Relaxed structures from a DFT study of Ni on Si's site paired with one Si vacancy in Ni3Si (Pm-3m)

They can include metastable forms and reference structures, such as a clean host or a free molecule. Learned potentials proposed many of the starting structures, and made any amorphous part.

A periodic cell (Ni97Si30), relaxed in r2SCAN:
127
Lattice="6.9283 6.9283 6.9283 6.9283 -6.9283 -6.9283 -6.9283 6.9283 -6.9283" pbc="T T T"
Ni 1.751 -1.746 -10.404
Si 0.033 -0.005 -10.399
Ni -1.72 1.726 -10.398
Ni 1.729 1.735 -10.397
Si -3.463 3.463 -10.368
Si 0.001 3.458 -10.389
Ni 3.465 -1.745 -8.662
Ni 1.729 -0.003 -8.659
Ni 0.001 1.732 -8.662
Ni 3.465 1.743 -8.651
Ni -1.728 3.466 -8.665
Ni 1.721 3.467 -8.658
Ni 3.465 5.19 -8.66
Si 3.465 0 -6.957
Si 3.465 -3.461 -6.936
Ni 5.199 -1.737 -6.926
Si 0.001 0.004 -6.935
Ni -1.727 1.729 -6.928
Ni 1.721 1.737 -6.926
Ni 5.209 1.737 -6.926
Ni -3.463 3.497 -6.897
Si -0.031 3.468 -6.926
Si 3.465 3.454 -6.94
Ni -5.177 5.21 -6.92
Ni -1.75 5.209 -6.92
Ni 1.728 5.195 -6.928
Ni 5.202 5.196 -6.928
Si -6.917 6.919 -6.922
Si -3.463 6.882 -6.885
Si -0.009 6.919 -6.922
Ni 6.93 -5.193 -5.203
Ni 5.193 -3.467 -5.193
Ni 3.465 -1.733 -5.198
Ni 6.929 -1.733 -5.198
Ni 1.737 0.001 -5.203
Ni 5.193 0.001 -5.203
Ni 8.659 -0.005 -5.194
Ni -0.001 1.728 -5.193
Ni 3.465 1.734 -5.204
Ni 6.931 1.728 -5.193
Ni -1.75 3.474 -5.184
Ni 1.728 3.466 -5.198
Ni 5.202 3.465 -5.198
Ni -0.01 5.196 -5.198
Ni 3.465 5.196 -5.198
Ni 6.94 5.196 -5.198
Ni -5.176 6.917 -5.212
Ni -1.751 6.917 -5.212
Ni 1.728 6.926 -5.198
Ni 5.202 6.926 -5.198
Ni 3.465 8.657 -5.193
Ni 1.731 -1.728 -3.471
Ni 5.199 -1.728 -3.47
Ni 8.666 -1.738 -3.464
Si 0.001 0 -3.466
Si 3.465 -0.005 -3.46
Si 6.929 0 -3.466
Ni -1.729 1.733 -3.462
Ni 1.735 1.732 -3.466
Ni 5.195 1.732 -3.466
Ni 8.659 1.733 -3.462
Si -3.463 3.509 -3.512
Si -0.009 3.472 -3.474
Si 3.465 3.464 -3.466
Si 6.939 3.472 -3.474
Ni -1.75 5.182 -3.476
Ni 1.728 5.196 -3.468
Ni 5.202 5.196 -3.468
Ni -3.463 6.894 -3.499
Si -0.031 6.923 -3.471
Si 3.465 6.937 -3.457
Ni -1.728 8.663 -3.469
Ni 1.721 8.655 -3.47
Si -3.463 10.365 -3.465
Si 0.001 10.387 -3.461
Ni 3.465 -1.72 -1.734
Ni 6.928 -1.728 -1.738
Ni 1.731 0.003 -1.732
Ni 5.199 0.003 -1.732
Ni 8.663 -0.001 -1.733
Ni 0.001 1.731 -1.734
Ni 3.465 1.723 -1.725
Ni 6.929 1.732 -1.734
Ni 10.393 1.74 -1.743
Ni -1.729 3.46 -1.736
Ni 1.735 3.464 -1.735
Ni 5.195 3.464 -1.735
Ni 8.659 3.46 -1.736
Ni -0.001 5.191 -1.731
Ni 3.465 5.201 -1.737
Ni 6.93 5.191 -1.73
Ni -1.728 6.925 -1.731
Ni 1.721 6.924 -1.739
Ni 5.209 6.924 -1.739
Ni 3.465 8.648 -1.745
Ni 0.001 8.66 -1.734
Ni -1.719 10.396 -1.729
Ni 1.729 10.394 -1.737
Si 10.393 -0.001 -0.002
Ni 1.731 1.73 -0.006
Ni 5.199 1.73 -0.006
Ni 8.663 1.731 -0.002
Ni 12.123 1.731 -0.002
Si 0.001 3.463 -0.002
Si 3.465 3.458 0.002
Si 6.929 3.463 -0.002
Ni 1.737 5.201 -0.004
Ni 5.193 5.201 -0.004
Ni 8.659 5.191 0.002
Si 0.001 6.933 -0.007
Si 3.465 6.954 -0.003
Ni 1.729 8.657 0
Si 0.033 10.396 0.003
Ni 3.465 1.731 1.717
Ni 6.927 1.735 1.725
Ni 1.731 3.468 1.725
Ni 5.199 3.468 1.726
Ni 8.665 3.462 1.735
Ni 3.465 5.196 1.73
Ni 6.929 5.196 1.73
Ni 5.199 6.923 1.735
Ni 3.465 8.659 1.743
Ni 1.752 10.402 1.744
Ni 5.193 5.191 3.464
Si 3.465 6.934 3.458
Ni 6.931 5.2 5.191
Ni 5.195 6.927 5.195

A periodic cell (Ni97Si30), relaxed in r2SCAN:
127
Lattice="6.9283 6.9283 6.9283 6.9283 -6.9283 -6.9283 -6.9283 6.9283 -6.9283" pbc="T T T"
Ni 0.011 1.717 -12.131
Si 0.044 -0.001 -10.399
Ni -1.72 1.729 -10.401
Ni 1.736 1.736 -10.393
Si 3.463 3.448 -10.387
Si -3.462 3.46 -10.38
Si 0.007 3.452 -10.391
Ni -0.001 1.737 -8.662
Ni -1.734 3.465 -8.667
Ni 1.723 3.471 -8.653
Ni -0.014 5.194 -8.654
Ni 3.478 -1.738 -8.627
Ni 1.728 0.003 -8.647
Ni 3.465 1.738 -8.648
Si 3.471 -3.472 -6.955
Si 3.471 0.003 -6.959
Ni 5.221 -1.735 -6.939
Si -0.002 0.002 -6.932
Ni 1.72 1.745 -6.926
Ni 5.206 1.751 -6.928
Si -0.048 3.478 -6.92
Si 3.463 3.462 -6.934
Ni -5.12 5.221 -6.917
Ni -1.783 5.218 -6.906
Ni 1.724 5.193 -6.922
Ni 5.195 5.192 -6.926
Si -6.901 6.916 -6.919
Si -0.026 6.909 -6.915
Ni 5.201 -3.47 -5.201
Ni 3.467 -1.743 -5.21
Ni 6.926 -1.728 -5.196
Ni 1.747 0.006 -5.205
Ni 5.18 0.003 -5.211
Ni -0.004 1.72 -5.197
Ni 6.927 1.714 -5.2
Ni 3.463 1.753 -5.204
Ni -1.717 3.473 -5.16
Ni 1.7 3.472 -5.199
Ni 5.222 3.469 -5.192
Ni 8.652 3.453 -5.192
Ni 3.464 5.186 -5.198
Ni 6.94 5.219 -5.215
Ni -5.124 6.926 -5.21
Ni -1.79 6.909 -5.19
Ni 1.729 6.923 -5.196
Ni 5.193 6.925 -5.194
Ni -0.015 8.643 -5.202
Si -3.438 5.118 -5.097
Ni -0.029 5.22 -5.149
Ni 5.207 -1.728 -3.478
Ni 8.658 -1.736 -3.461
Si 3.467 -0.004 -3.475
Si 6.938 0.007 -3.468
Si 10.391 0.019 -3.461
Ni 1.723 1.741 -3.472
Ni 5.201 1.734 -3.471
Ni 8.651 1.714 -3.456
Ni -3.429 3.502 -3.457
Si -0.046 3.465 -3.468
Si 3.462 3.48 -3.48
Si 6.969 3.466 -3.47
Ni 1.722 5.195 -3.473
Ni 5.213 5.197 -3.471
Ni -3.418 6.85 -3.453
Si -0.051 6.929 -3.47
Si 3.462 6.929 -3.465
Ni -1.734 8.658 -3.465
Ni 1.716 8.653 -3.473
Si 0.002 10.389 -3.461
Ni 8.654 5.197 -3.447
Ni 3.468 -1.721 -1.767
Ni 3.462 1.755 -1.758
Ni -0.034 5.192 -1.812
Ni 3.462 8.636 -1.752
Ni 10.392 -1.731 -1.736
Ni 1.731 0.006 -1.746
Ni 5.198 0.005 -1.739
Ni 8.647 -0.011 -1.72
Ni 0.003 1.728 -1.729
Ni 6.923 1.732 -1.726
Ni 10.392 1.71 -1.713
Ni -1.718 3.461 -1.742
Ni 1.717 3.472 -1.74
Ni 5.199 3.469 -1.745
Ni 8.659 3.456 -1.719
Ni 3.461 5.204 -1.741
Ni 6.926 5.192 -1.722
Ni -1.712 6.925 -1.738
Ni 1.706 6.921 -1.748
Ni 5.209 6.924 -1.748
Ni -0.001 8.67 -1.734
Ni -1.724 10.4 -1.732
Ni 1.739 10.393 -1.737
Ni 0.015 12.121 -1.718
Si 3.466 0.072 -0.069
Si 10.391 -0.002 -0.002
Ni 1.733 1.74 -0.009
Ni 5.193 1.743 -0.007
Ni 8.649 1.721 0.006
Ni 12.134 1.718 0.004
Si -0.007 3.474 -0.01
Si 3.462 3.47 -0.001
Si 6.93 3.467 -0.003
Ni 1.725 5.201 -0.017
Ni 5.184 5.2 -0.007
Ni 8.655 5.195 0.005
Si -0.003 6.924 -0.009
Si 3.462 6.953 -0.002
Ni 1.726 8.641 -0.006
Ni 5.204 8.642 -0.003
Si 0.047 10.401 0.006
Ni 3.474 10.377 0.029
Ni 10.391 1.733 1.731
Ni 3.467 1.762 1.728
Ni 1.719 3.474 1.72
Ni 5.211 3.474 1.729
Ni 8.655 3.456 1.73
Ni 3.462 5.192 1.734
Ni 6.932 5.201 1.725
Ni 1.73 6.912 1.727
Ni 5.199 6.915 1.733
Ni 3.466 8.631 1.748
Ni 5.203 5.194 3.466
Ni 8.652 5.198 3.451
Si 6.924 6.928 3.46
Ni 5.203 8.647 3.474
Ni 5.209 6.916 5.204
